Relaxed structures from a DFT study of interstitial H near the interface of amorphous HfO2 on amorphous InGaZnO4

They can include metastable forms and reference structures, such as a clean host or a free molecule. Learned potentials proposed many of the starting structures, and made any amorphous part.

A periodic cell (Ga20HHf40In20O160Zn20, charge +1), relaxed in r2SCAN:
261
Lattice="11 0 0 0 11 0 0 0 26.3517" pbc="T T T"
O 7.971 1.081 0.045
O 6.086 8.423 0.119
In 1.725 9.309 0.293
O 5.192 0.137 0.536
O 4.382 5.776 0.477
Ga 0.814 4.322 0.736
O 3.459 8.285 0.718
O 10.345 5.582 0.881
In 9.645 2.073 0.972
Zn 5.235 2.073 1.074
O 0.196 7.956 1.137
O 7.658 9.807 1.509
O 7.182 5.413 1.649
Zn 6.973 7.474 1.6
In 9.7 9.546 1.895
In 4.866 9.588 1.868
O 0.742 10.294 1.883
In 1.898 1.035 1.961
O 0.696 2.808 1.984
O 1.824 5.356 1.987
Zn 7.282 0.619 2.053
O 3.645 2.166 2.249
Ga 8.979 5.502 2.248
In 3.63 6.621 2.292
O 8.776 7.457 2.311
O 6.639 2.423 2.409
Ga 0.645 6.765 2.488
O 9.276 0.806 2.672
O 9.216 3.655 2.671
O 5.382 7.76 2.8
Zn 2.948 3.792 2.926
Zn 6.207 4.231 2.92
O 3.207 10.439 2.874
O 1.973 7.829 3.14
O 5.861 10.87 3.406
O 4.508 4.894 3.467
O 10.446 5.932 3.645
Ga 1.599 9.618 3.61
Zn 4.242 0.936 3.753
In 0.092 3.852 3.813
Zn 8.131 2.467 3.899
O 10.351 9.286 3.95
O 1.22 0.641 4.111
O 7.654 6.004 4.522
In 9.126 7.608 4.532
In 10.186 0.386 4.617
O 1.983 4.039 4.595
In 5.8 7.234 4.786
O 3.678 6.85 4.931
Ga 6.843 10.411 4.864
O 6.74 3.313 5.04
O 7.312 8.686 4.998
O 8.158 0.726 5.234
O 10.184 2.648 5.211
O 3.723 1.765 5.401
O 2.058 9.449 5.453
In 3.648 4.837 5.565
Ga 7.251 4.843 5.9
In 2.014 0.654 6.106
Zn 5.401 2.204 6.086
Ga 2.999 8.027 6.13
O 5.956 0.12 6.333
O 5.631 5.646 6.327
O 9.919 7.535 6.478
O 10.958 10.755 6.494
O 4.758 8.5 6.706
Zn 0.393 8.81 6.78
Ga 10.617 3.08 6.957
Ga 7.707 1.017 7.099
O 0.062 4.792 7.435
O 8.325 4.925 7.395
O 1.825 7.441 7.397
Ga 4.863 10.171 7.483
O 0.987 1.95 7.606
O 3.274 4.516 7.578
Ga 9.752 6.124 7.595
O 6.437 2.291 7.707
Zn 5.543 6.997 7.741
O 3.128 10.75 7.711
O 9.168 2.197 7.764
O 8.43 10.611 8.045
Zn 1.729 5.628 8.1
In 10.377 0.403 8.415
O 7.187 7.302 8.684
O 0.584 9.555 8.822
In 7.784 3.499 8.923
O 5.724 10.452 9.06
Zn 1.993 2.306 9.179
Ga 4.183 4.561 9.263
O 4.488 6.469 9.258
O 10.239 6.706 9.329
In 7.534 9.227 9.267
Ga 2.355 10.031 9.261
Zn 5.463 1.435 9.462
O 3.903 2.717 9.578
O 6.077 4.505 10.015
O 3.624 8.937 9.999
O 2.38 5.428 10.106
Ga 10.874 8.37 10.066
O 2.135 0.504 10.287
O 7.162 1.98 10.257
O 10.104 0.946 10.361
In 6.304 6.626 10.545
Ga 3.129 7.175 10.535
O 8.997 4.002 10.593
O 9.247 9.063 10.59
Ga 9.597 5.728 10.774
O 1.305 2.808 10.945
O 1.373 7.935 11.056
O 6.442 8.784 11.088
Ga 4.896 9.891 11.096
O 5.015 0.72 11.322
In 8.345 0.702 11.333
Zn 0.633 0.611 11.549
In 3.342 1.883 11.61
Ga 1.662 4.462 11.627
O 8.152 6.474 11.616
Zn 6.756 3.362 11.68
O 10.969 5.277 11.909
O 4.523 6.784 11.88
O 3.419 3.958 12.2
In 9.862 3.273 12.461
In 8.555 8.474 12.54
O 0.221 9.939 12.528
O 4.208 9.472 12.786
O 7.916 2.206 12.858
Ga 4.434 5.266 12.875
Ga 1.037 8.346 12.945
O 7.949 10.512 12.934
O 10.689 1.512 13.1
O 6.17 4.554 13.13
O 2.521 1.05 13.324
O 2.001 6.713 13.392
O 10.36 7.52 13.386
Zn 5.512 8.301 13.442
O 1.018 3.906 13.607
Zn 7.708 5.825 13.683
O 7.198 7.645 13.861
Zn 10.212 10.704 13.919
O 9.271 4.658 13.974
Hf 0.195 5.767 14.119
Zn 3.268 10.402 14.148
Hf 7.288 0.951 14.507
Hf 1.268 2.097 14.492
O 4.259 5.513 14.716
O 1.859 8.891 14.713
O 5.495 2.16 14.78
Hf 3.021 7.185 15.195
Hf 5.613 4.119 15.294
O 4.745 8.26 15.3
O 8.829 10.808 15.294
O 0.54 0.296 15.49
O 10.645 2.682 15.677
O 1.653 5.765 15.735
O 6.018 10.846 15.718
O 8.122 2.299 15.754
O 2.616 2.565 15.92
O 7.196 5.168 15.88
O 10.181 5.94 15.929
Hf 9.199 4.141 16.108
O 3.259 10.833 16.061
Hf 9.794 1.056 16.518
Hf 4.571 1.319 16.495
Hf 5.95 9.015 16.728
Hf 1.365 9.791 16.681
O 7.672 8.061 16.849
O 4.928 3.544 17.014
O 2.516 7.881 17.11
O 10.912 8.22 17.096
Hf 0.634 6.327 17.385
O 0.097 4.188 17.525
Hf 1.983 3.301 17.683
O 5.255 7.365 17.813
O 10.557 10.588 17.785
O 8.566 4.604 17.933
Hf 7.077 6.123 17.884
O 5.918 1.33 18.037
Hf 9.178 8.769 18.089
O 9.389 1.95 18.286
O 3.496 2.035 18.369
O 2.309 10.188 18.389
O 2.249 5.161 18.507
O 5.182 9.807 18.51
O 8.06 10.409 18.49
O 1.069 2.008 18.869
Hf 3.585 8.43 18.856
Hf 5.316 3.074 19.094
O 5.992 4.996 19.05
O 8.309 7.15 19.121
Hf 10.049 3.718 19.245
O 10.741 6.022 19.293
H 4.671 6.171 19.476
Hf 9.796 0.399 19.633
Hf 6.398 0.167 19.725
O 1.721 7.79 19.697
Hf 2.648 0.723 19.753
O 10.057 8.972 19.944
O 4.075 6.666 20.101
O 6.94 2.396 20.153
Hf 1.585 5.811 20.344
O 4.662 1.175 20.439
O 8.774 4.685 20.488
O 0.652 0.096 20.641
O 3.259 9.726 20.6
O 9.836 2.166 20.73
O 0.597 4.054 20.735
O 4.391 3.793 20.822
O 8.208 0.095 20.891
Hf 9.36 6.588 20.863
Hf 0.814 9.069 21.056
O 2.396 1.946 21.438
O 6.056 9.834 21.438
Hf 7.631 3.488 21.672
O 0.217 7.016 21.73
O 8.015 7.763 21.816
Hf 0.496 2.271 21.864
Hf 4.579 5.563 21.925
O 2.511 5.865 22.125
O 6.557 5.178 22.168
Hf 4.227 2.266 22.352
Hf 4.247 9.335 22.365
Hf 7.986 9.705 22.352
O 2.141 8.697 22.624
O 10.146 9.493 22.573
O 8.989 5.581 22.823
O 4.142 0.241 22.921
O 6.26 2.422 22.898
O 5.035 7.407 22.866
O 8.865 2.803 23.152
O 4.143 4.183 23.326
O 0.65 0.803 23.454
O 0.499 3.391 23.539
Hf 7.298 6.696 23.502
Hf 1.521 6.994 23.502
O 8.561 0.069 23.982
O 7.229 8.735 24.061
Hf 9.737 4.376 24.288
O 3.279 2.057 24.357
Hf 10.462 10.386 24.366
Hf 7.476 1.919 24.501
O 6.167 0.328 24.634
O 0.096 6.008 24.611
O 4.015 9.287 24.571
O 2.973 6.371 24.724
O 5.86 5.91 24.821
O 0.647 8.612 24.913
Hf 4.168 0.268 24.999
Hf 1.227 2.027 25.015
O 8.477 6.392 25.21
Hf 3.954 4.378 25.314
O 8.159 3.663 25.39
Hf 4.584 7.452 25.398
Hf 7.326 10.001 25.776
O 10.845 0.746 25.924
O 5.49 3.179 25.876
O 10.698 3.298 25.922
Hf 10.142 7.251 25.875
O 9.317 9.23 25.871
O 2.228 3.676 26.062
O 2.407 0.36 26.184
Zn 6.824 4.817 26.192

A periodic cell (Ga20HHf40In20O160Zn20, charge -1), relaxed in r2SCAN:
261
Lattice="11 0 0 0 11 0 0 0 26.3517" pbc="T T T"
O 7.921 1.092 0.017
O 6.057 8.422 0.084
In 1.705 9.311 0.278
O 4.363 5.765 0.433
O 5.159 0.129 0.492
Ga 0.773 4.335 0.726
O 3.439 8.282 0.687
O 10.287 5.574 0.847
In 9.589 2.1 0.97
Zn 5.223 2.074 1.055
O 0.197 7.943 1.115
O 7.611 9.824 1.491
O 7.153 5.428 1.645
Zn 6.949 7.491 1.589
O 0.716 10.296 1.849
In 4.84 9.596 1.853
In 9.671 9.566 1.891
In 1.86 1.044 1.96
O 0.658 2.813 1.957
O 1.797 5.369 1.957
Zn 7.266 0.624 2.08
O 3.624 2.169 2.215
Ga 8.951 5.519 2.246
In 3.625 6.609 2.27
O 8.768 7.484 2.25
O 6.641 2.436 2.355
Ga 0.646 6.783 2.491
O 9.265 0.791 2.647
O 9.195 3.663 2.66
O 5.359 7.772 2.782
O 3.181 10.447 2.845
Zn 2.938 3.792 2.923
Zn 6.211 4.226 2.948
O 1.98 7.842 3.124
O 4.494 4.905 3.419
O 5.832 10.879 3.395
O 10.426 5.953 3.621
Ga 1.583 9.623 3.611
Zn 4.208 0.942 3.744
In 0.075 3.86 3.811
Zn 8.138 2.474 3.911
O 10.354 9.285 3.933
O 1.205 0.624 4.097
O 7.657 6.01 4.472
In 9.121 7.619 4.531
In 10.177 0.38 4.628
O 1.968 4.046 4.579
In 5.78 7.241 4.778
O 3.657 6.818 4.941
Ga 6.821 10.419 4.856
O 6.721 3.335 4.994
O 7.305 8.695 4.966
O 8.143 0.735 5.215
O 10.172 2.639 5.204
O 3.7 1.762 5.393
O 2.053 9.437 5.453
In 3.669 4.791 5.568
Ga 7.267 4.856 5.869
In 2.006 0.649 6.116
Zn 5.379 2.229 6.082
Ga 2.992 8.008 6.136
O 5.951 0.123 6.333
O 5.652 5.655 6.317
O 9.925 7.551 6.477
O 10.958 10.764 6.512
O 4.76 8.487 6.698
Zn 0.396 8.824 6.798
Ga 10.622 3.083 6.952
Ga 7.716 1.019 7.09
O 0.08 4.797 7.415
O 8.343 4.927 7.365
O 1.832 7.458 7.437
Ga 4.87 10.157 7.477
O 0.983 1.952 7.636
O 3.281 4.507 7.603
Ga 9.768 6.127 7.583
O 6.438 2.293 7.692
Zn 5.564 6.993 7.74
O 3.138 10.745 7.721
O 9.174 2.2 7.769
O 8.45 10.622 8.048
Zn 1.744 5.623 8.093
In 10.385 0.43 8.457
O 7.218 7.286 8.69
In 7.784 3.516 8.902
O 0.595 9.571 8.855
O 5.735 10.417 9.064
Zn 2.005 2.299 9.199
Ga 4.196 4.545 9.274
O 4.515 6.466 9.27
O 10.283 6.688 9.328
In 7.576 9.212 9.264
Ga 2.379 10.02 9.266
Zn 5.486 1.41 9.425
O 3.92 2.683 9.586
O 6.08 4.492 10.04
O 3.642 8.921 10.017
O 2.423 5.393 10.147
Ga 10.912 8.344 10.071
O 7.168 1.987 10.237
O 2.169 0.483 10.319
O 10.083 0.964 10.436
In 6.347 6.601 10.543
Ga 3.162 7.153 10.54
O 9.042 3.981 10.56
O 9.289 9.037 10.621
Ga 9.652 5.698 10.764
O 1.312 2.766 10.994
O 1.403 7.898 11.081
O 6.496 8.762 11.116
Ga 4.938 9.861 11.084
In 8.252 0.6 11.288
O 5.105 0.686 11.334
Zn 0.64 0.597 11.557
In 3.411 1.828 11.595
O 8.201 6.422 11.629
Zn 6.753 3.308 11.676
Ga 1.714 4.419 11.661
O 0.001 5.226 11.928
O 4.565 6.758 11.905
O 3.488 3.898 12.204
In 9.875 3.188 12.378
In 8.579 8.42 12.546
O 0.327 9.947 12.583
O 7.941 2.14 12.839
O 4.252 9.429 12.776
Ga 4.488 5.22 12.865
Ga 1.083 8.319 12.956
O 8.099 10.481 13.017
O 6.223 4.512 13.139
O 10.748 1.523 13.212
O 2.643 1.009 13.344
O 2.032 6.68 13.431
O 10.408 7.495 13.397
Zn 5.533 8.218 13.414
O 1.149 3.908 13.621
Zn 7.793 5.765 13.663
O 7.224 7.579 13.86
Zn 10.22 10.678 13.909
O 9.362 4.567 13.993
Hf 0.22 5.725 14.116
Zn 3.332 10.334 14.153
Hf 1.384 2.089 14.442
Hf 7.416 0.928 14.535
O 4.292 5.467 14.718
O 1.913 8.842 14.748
O 5.635 2.154 14.81
Hf 3.041 7.107 15.225
Hf 5.689 4.118 15.285
O 4.747 8.223 15.289
O 8.947 10.81 15.383
O 0.665 0.291 15.531
O 8.357 2.309 15.7
O 6.102 10.826 15.7
O 7.274 5.196 15.819
O 1.654 5.686 15.785
O 2.791 2.545 15.861
O 10.983 2.736 15.89
O 10.189 5.973 15.924
O 3.377 10.762 16.07
Hf 9.281 4.152 16.159
Hf 9.96 1.082 16.548
Hf 4.585 1.33 16.451
Hf 5.898 9.033 16.716
Hf 1.41 9.747 16.672
O 7.645 8.084 16.815
O 5.104 3.559 17.043
O 2.529 7.808 17.138
O 10.915 8.242 17.08
Hf 0.635 6.359 17.417
Hf 1.811 3.268 17.515
O 10.967 4.286 17.607
Hf 7.107 6.204 17.771
O 5.285 7.291 17.772
O 10.534 10.579 17.823
O 8.455 4.585 17.932
O 5.846 1.26 18.043
Hf 9.171 8.808 18.065
O 9.364 1.957 18.283
O 3.435 2.115 18.319
O 2.315 10.188 18.366
O 2.181 5.076 18.49
O 8.014 10.397 18.514
O 5.184 9.706 18.561
O 1.014 1.941 18.726
Hf 3.588 8.312 18.93
Hf 5.236 3.011 19.088
O 5.936 5.089 19.077
O 8.303 7.167 19.064
Hf 9.949 3.747 19.296
H 5.16 5.665 19.255
O 10.7 6.056 19.317
Hf 9.737 0.41 19.64
O 1.619 7.789 19.621
Hf 6.341 0.109 19.73
Hf 2.586 0.744 19.681
O 10.007 8.971 19.94
O 6.899 2.459 20.123
O 3.921 6.729 20.197
Hf 1.572 5.811 20.327
O 4.612 1.197 20.387
O 8.688 4.733 20.494
O 0.612 0.107 20.606
O 3.169 9.729 20.594
O 9.8 2.167 20.738
O 0.54 4.053 20.706
O 4.368 3.828 20.795
O 8.138 0.119 20.893
Hf 9.326 6.637 20.858
Hf 0.798 9.076 21.023
O 2.344 1.978 21.374
O 5.99 9.838 21.435
Hf 7.516 3.549 21.683
O 0.176 7.049 21.724
O 7.956 7.794 21.786
Hf 0.458 2.285 21.865
Hf 4.481 5.652 21.883
O 6.472 5.244 22.141
O 2.398 5.794 22.158
Hf 4.157 2.309 22.332
Hf 4.17 9.353 22.359
Hf 7.949 9.731 22.36
O 2.094 8.688 22.609
O 10.09 9.525 22.552
O 8.935 5.614 22.809
O 4.073 0.267 22.888
O 6.179 2.442 22.874
O 4.968 7.439 22.915
O 8.759 2.859 23.149
O 4.089 4.21 23.293
O 0.615 0.814 23.436
O 0.424 3.405 23.524
Hf 7.252 6.72 23.493
Hf 1.458 6.992 23.504
O 8.518 0.095 23.972
O 7.198 8.753 24.048
O 3.223 2.087 24.32
Hf 9.666 4.404 24.3
Hf 10.414 10.401 24.363
Hf 7.392 1.955 24.51
O 6.118 0.335 24.589
O 0.036 6.023 24.607
O 3.954 9.316 24.555
O 2.924 6.384 24.712
O 5.83 5.909 24.796
O 0.595 8.625 24.898
Hf 4.119 0.295 24.974
Hf 1.171 2.04 25.012
O 8.434 6.396 25.19
Hf 3.917 4.373 25.278
O 8.106 3.683 25.413
Hf 4.549 7.46 25.364
O 5.462 3.141 25.805
Hf 7.274 10.029 25.771
O 10.789 0.76 25.899
O 10.65 3.307 25.902
Hf 10.091 7.266 25.888
O 9.27 9.243 25.858
O 2.178 3.696 26.024
O 2.36 0.388 26.149
Zn 6.763 4.843 26.204

A periodic cell (Ga20HHf40In20O160Zn20, charge +1), relaxed in r2SCAN:
261
Lattice="11 0 0 0 11 0 0 0 26.3517" pbc="T T T"
O 7.919 1.103 0.048
O 6.047 8.448 0.115
In 1.697 9.335 0.281
O 5.162 0.156 0.524
O 4.367 5.784 0.464
Ga 0.792 4.351 0.736
O 3.427 8.302 0.707
O 10.324 5.613 0.896
In 9.595 2.114 0.962
Zn 5.214 2.095 1.057
O 0.17 7.986 1.137
O 7.628 9.826 1.513
Zn 6.95 7.505 1.594
O 7.157 5.44 1.656
In 4.838 9.605 1.855
In 9.676 9.575 1.896
O 0.72 10.319 1.882
In 1.872 1.061 1.958
O 0.675 2.835 1.985
O 1.804 5.378 1.989
Zn 7.252 0.637 2.058
O 3.626 2.189 2.24
Ga 8.953 5.529 2.258
In 3.611 6.637 2.27
O 8.753 7.483 2.31
O 6.612 2.445 2.399
Ga 0.623 6.789 2.484
O 9.247 0.843 2.676
O 9.194 3.682 2.675
O 5.354 7.778 2.798
Zn 2.928 3.814 2.921
Zn 6.185 4.249 2.914
O 3.189 10.464 2.867
O 1.956 7.849 3.138
O 5.841 10.886 3.409
O 4.49 4.913 3.467
Ga 1.591 9.637 3.607
Zn 4.224 0.961 3.744
O 10.43 5.958 3.651
In 0.075 3.875 3.813
Zn 8.117 2.475 3.888
O 10.325 9.31 3.952
O 1.21 0.651 4.117
O 7.645 6.014 4.517
In 9.11 7.627 4.537
In 10.178 0.405 4.622
O 1.968 4.047 4.597
In 5.78 7.235 4.777
O 3.659 6.854 4.941
Ga 6.828 10.418 4.86
O 6.736 3.315 5.042
O 7.29 8.691 5
O 8.151 0.725 5.24
O 10.183 2.66 5.215
O 3.718 1.775 5.406
O 2.049 9.457 5.455
In 3.636 4.84 5.566
Ga 7.248 4.849 5.894
In 2.012 0.658 6.111
Zn 5.403 2.203 6.088
Ga 2.989 8.034 6.138
O 5.954 0.123 6.339
O 5.626 5.648 6.323
O 9.91 7.549 6.484
O 10.955 10.77 6.506
O 4.751 8.496 6.713
Zn 0.385 8.824 6.784
Ga 10.623 3.087 6.959
Ga 7.715 1.014 7.102
O 0.064 4.799 7.441
O 8.329 4.927 7.387
O 1.817 7.453 7.412
Ga 4.866 10.167 7.484
O 0.991 1.958 7.62
O 3.273 4.522 7.585
Ga 9.753 6.131 7.595
O 6.444 2.288 7.709
Zn 5.547 6.996 7.741
O 3.132 10.752 7.715
O 9.177 2.198 7.77
Zn 1.732 5.635 8.109
O 8.442 10.623 8.069
In 10.389 0.418 8.437
O 7.199 7.291 8.684
O 0.59 9.565 8.837
In 7.793 3.5 8.919
O 5.736 10.435 9.058
Zn 2.001 2.307 9.19
Ga 4.191 4.556 9.267
O 4.504 6.463 9.266
O 10.252 6.709 9.333
In 7.552 9.214 9.262
Ga 2.367 10.028 9.265
Zn 5.484 1.425 9.451
O 3.917 2.708 9.572
O 6.092 4.498 10.016
O 3.634 8.929 10
O 2.396 5.418 10.122
Ga 10.891 8.368 10.075
O 2.151 0.501 10.294
O 7.179 1.974 10.254
O 10.117 0.956 10.395
Ga 3.147 7.166 10.54
O 9.016 3.997 10.584
In 6.328 6.614 10.551
O 9.266 9.068 10.602
Ga 9.623 5.719 10.774
O 1.321 2.795 10.969
O 1.387 7.921 11.068
O 6.473 8.778 11.089
Ga 4.918 9.875 11.09
O 5.05 0.703 11.313
In 8.338 0.675 11.33
Zn 0.653 0.613 11.568
In 3.381 1.867 11.598
O 8.179 6.462 11.621
Zn 6.782 3.353 11.679
Ga 1.692 4.449 11.652
O 10.984 5.255 11.919
O 4.545 6.773 11.885
O 3.464 3.939 12.191
In 9.886 3.254 12.441
In 8.573 8.462 12.545
O 0.273 9.943 12.551
O 7.953 2.193 12.849
O 4.234 9.448 12.776
Ga 4.468 5.251 12.875
Ga 1.067 8.334 12.957
O 8.004 10.508 12.967
O 6.208 4.551 13.126
O 10.732 1.528 13.165
O 2.589 1.024 13.322
O 2.019 6.694 13.417
O 10.386 7.513 13.387
Zn 5.528 8.277 13.449
O 1.09 3.913 13.608
Zn 7.763 5.809 13.703
O 7.217 7.627 13.856
Zn 10.271 10.692 13.949
O 9.335 4.619 14.001
Hf 0.207 5.756 14.132
Zn 3.309 10.363 14.154
Hf 7.376 0.946 14.526
Hf 1.353 2.102 14.466
O 4.282 5.494 14.72
O 1.892 8.865 14.731
O 5.594 2.173 14.791
Hf 3.031 7.141 15.225
Hf 5.672 4.131 15.29
O 4.738 8.255 15.302
O 8.918 10.827 15.336
O 0.625 0.302 15.512
O 8.29 2.323 15.713
O 6.078 10.847 15.704
O 10.895 2.735 15.844
O 7.257 5.215 15.823
O 1.642 5.722 15.775
O 2.752 2.572 15.868
O 10.177 5.985 15.936
O 3.338 10.802 16.062
Hf 9.26 4.164 16.167
Hf 9.903 1.093 16.544
Hf 4.575 1.344 16.459
Hf 5.904 9.049 16.738
Hf 1.395 9.769 16.688
O 7.646 8.094 16.825
O 5.083 3.565 17.041
O 2.522 7.838 17.133
O 10.91 8.253 17.088
Hf 0.631 6.371 17.425
Hf 1.833 3.29 17.557
O 10.978 4.282 17.595
Hf 7.107 6.221 17.785
O 5.281 7.311 17.781
O 10.534 10.598 17.811
O 8.457 4.605 17.943
O 5.845 1.273 18.046
Hf 9.171 8.818 18.08
O 9.362 1.976 18.286
O 3.439 2.12 18.328
O 2.308 10.205 18.375
O 2.188 5.102 18.498
O 8.017 10.417 18.505
O 5.179 9.726 18.57
O 1.017 1.968 18.758
Hf 3.586 8.326 18.937
Hf 5.24 3.019 19.095
O 5.93 5.098 19.077
O 8.302 7.182 19.081
Hf 9.96 3.763 19.301
H 5.152 5.672 19.256
O 10.699 6.056 19.322
Hf 9.744 0.426 19.643
O 1.617 7.802 19.624
Hf 6.345 0.125 19.737
Hf 2.59 0.754 19.699
O 10.014 8.997 19.947
O 6.9 2.461 20.13
O 3.919 6.745 20.21
Hf 1.575 5.83 20.342
O 4.615 1.208 20.398
O 8.698 4.742 20.513
O 0.614 0.125 20.622
O 3.166 9.741 20.604
O 9.803 2.181 20.741
O 0.548 4.066 20.719
O 4.381 3.837 20.808
O 8.146 0.124 20.896
Hf 9.327 6.647 20.87
Hf 0.804 9.09 21.03
O 2.351 1.989 21.392
O 5.993 9.852 21.447
Hf 7.514 3.555 21.685
O 0.181 7.061 21.73
O 7.957 7.807 21.802
Hf 0.463 2.295 21.866
Hf 4.489 5.663 21.89
O 6.48 5.256 22.156
O 2.405 5.803 22.173
Hf 4.162 2.321 22.343
Hf 4.173 9.366 22.368
Hf 7.948 9.745 22.367
O 2.097 8.699 22.622
O 10.09 9.537 22.57
O 8.942 5.64 22.836
O 4.078 0.278 22.905
O 6.186 2.45 22.893
O 4.97 7.45 22.939
O 8.76 2.874 23.154
O 4.097 4.223 23.307
O 0.622 0.827 23.454
O 0.427 3.411 23.538
Hf 7.254 6.734 23.505
Hf 1.466 7.001 23.509
O 8.519 0.114 23.991
O 7.201 8.765 24.069
O 3.231 2.099 24.343
Hf 9.68 4.408 24.296
Hf 10.419 10.419 24.365
Hf 7.399 1.966 24.518
O 6.122 0.347 24.617
O 0.044 6.033 24.621
O 3.953 9.33 24.574
O 2.927 6.397 24.737
O 5.83 5.923 24.819
O 0.599 8.641 24.912
Hf 4.126 0.307 24.985
Hf 1.182 2.061 25.018
O 8.431 6.411 25.229
Hf 3.931 4.391 25.289
O 8.138 3.678 25.44
Hf 4.548 7.476 25.37
O 5.479 3.167 25.828
Hf 7.285 10.035 25.78
O 10.798 0.783 25.923
O 10.667 3.336 25.926
Hf 10.098 7.281 25.887
O 9.278 9.261 25.875
O 2.199 3.705 26.053
O 2.368 0.399 26.179
Zn 6.797 4.863 26.196
